Relaxed structures from a DFT study of a free-standing (-201) film of 6 cation layers cut from β (C2/m) Ga2O3; indexed on a 12.2 × 3.0 × 5.8 Å cell, 2×1 cell, with 1 × (O replaced by 2 F) on each face per 45 Å² cell

They can include metastable forms, forms that only their symmetry keeps from distorting, and reference structures, such as a clean host or a free molecule. Many lattices were held, and may come from another functional. Learned potentials proposed many of the starting structures, and made any amorphous part.

A film (4 F, 24 Ga and 34 O atoms), relaxed in r2SCAN+rVV10:
62
Lattice="6.0842 0 0 1.521 7.3714 0 0 0 30.8" pbc="T T F"
F 4.567 4.529 7.012
Ga 4.582 4.92 8.707
O 3.113 5.937 9.234
O 6.031 5.964 9.221
Ga 1.522 5.172 9.597
F 6.085 0.908 9.683
O 3.04 0.926 9.76
O 1.493 3.375 9.763
O 4.609 3.392 9.773
Ga 3.068 2.612 10.571
Ga 3.162 7.336 10.608
Ga 5.96 7.332 10.61
Ga 6.076 2.631 10.742
O 1.526 6.346 11.335
O 1.419 1.593 11.735
O 4.647 1.595 11.738
O 4.557 6.575 11.741
O 3.035 4.029 11.96
O 6.094 4.085 12.014
Ga 4.547 4.925 12.516
Ga 1.541 4.919 12.567
Ga 1.508 1.493 13.578
Ga 4.558 1.49 13.586
O 3.033 2.336 14.194
O 6.076 2.34 14.207
O 3.024 7.171 14.312
O 6.089 7.168 14.323
O 1.526 4.797 14.407
O 4.547 4.778 14.39
Ga 3.044 3.83 15.447
Ga 6.07 3.825 15.416
Ga 1.522 6.545 15.385
Ga 4.549 6.54 15.353
O 3.045 5.592 16.41
O 6.066 5.573 16.394
O 1.504 3.202 16.477
O 4.569 3.199 16.49
O 3.038 0.663 16.607
O 6.078 0.659 16.594
Ga 1.512 1.509 17.214
Ga 4.563 1.506 17.224
Ga 6.051 5.452 18.234
Ga 3.045 5.444 18.285
O 1.498 6.284 18.788
O 4.557 6.341 18.84
O 1.424 1.404 19.062
O 4.653 1.405 19.067
O 3.037 3.794 19.059
O 6.068 4.023 19.465
Ga 6.082 0.366 20.06
Ga 3.006 0.386 20.229
Ga 1.634 3.037 20.19
Ga 4.432 3.033 20.193
O 3.033 2.072 21.04
O 2.986 6.977 21.027
O 6.101 6.994 21.038
F 6.071 2.09 21.118
Ga 6.074 5.197 21.204
O 1.565 4.405 21.578
O 4.482 4.432 21.567
Ga 3.014 5.449 22.093
F 3.026 5.841 23.788

A film (4 F, 24 Ga and 34 O atoms), relaxed in r2SCAN+rVV10:
62
Lattice="6.0842 0 0 1.521 7.3714 0 0 0 30.8" pbc="T T F"
F 1.535 4.526 7.015
Ga 1.546 4.916 8.711
O 6.162 5.933 9.238
O 2.995 5.96 9.226
Ga 4.57 5.17 9.6
F 3.05 0.903 9.685
O 6.089 0.923 9.768
O 1.573 3.388 9.776
O 4.543 3.372 9.765
Ga 6.117 2.61 10.576
Ga 2.926 7.328 10.615
Ga 6.211 7.332 10.614
Ga 3.042 2.627 10.742
O 4.575 6.342 11.339
O 1.617 1.592 11.742
O 4.465 1.59 11.739
O 1.523 6.571 11.745
O 6.086 4.027 11.965
O 3.061 4.079 12.016
Ga 1.516 4.921 12.519
Ga 4.59 4.915 12.571
Ga 1.533 1.497 13.59
Ga 4.55 1.492 13.583
O 6.082 2.332 14.183
O 3.044 2.35 14.231
O 3.056 7.171 14.321
O 6.069 7.169 14.309
O 1.519 4.778 14.395
O 4.573 4.796 14.41
Ga 1.524 6.543 15.349
Ga 6.095 3.822 15.423
Ga 4.56 6.542 15.385
Ga 3.034 3.839 15.458
O 3.035 5.576 16.432
O 6.099 5.597 16.378
O 1.506 3.196 16.502
O 4.58 3.217 16.49
O 3.048 0.668 16.585
O 6.078 0.669 16.592
Ga 1.526 1.491 17.216
Ga 4.558 1.523 17.211
Ga 6.124 5.564 18.211
Ga 3.034 5.405 18.324
O 4.558 6.326 18.765
O 1.557 6.385 18.83
O 1.586 1.413 19.064
O 4.513 1.404 19.058
O 3.052 3.792 19.209
O 6.106 4.14 19.394
Ga 3.034 0.366 20.055
Ga 6.121 0.46 20.205
Ga 1.522 3.068 20.203
Ga 4.59 3.062 20.193
O 6.095 2.17 20.995
O 3.083 7.029 21.036
O 6.074 7.034 21.028
F 3.059 2.072 21.138
Ga 6.102 5.241 21.228
O 1.606 4.462 21.582
O 4.517 4.45 21.577
Ga 3.069 5.494 22.086
F 3.056 5.879 23.785
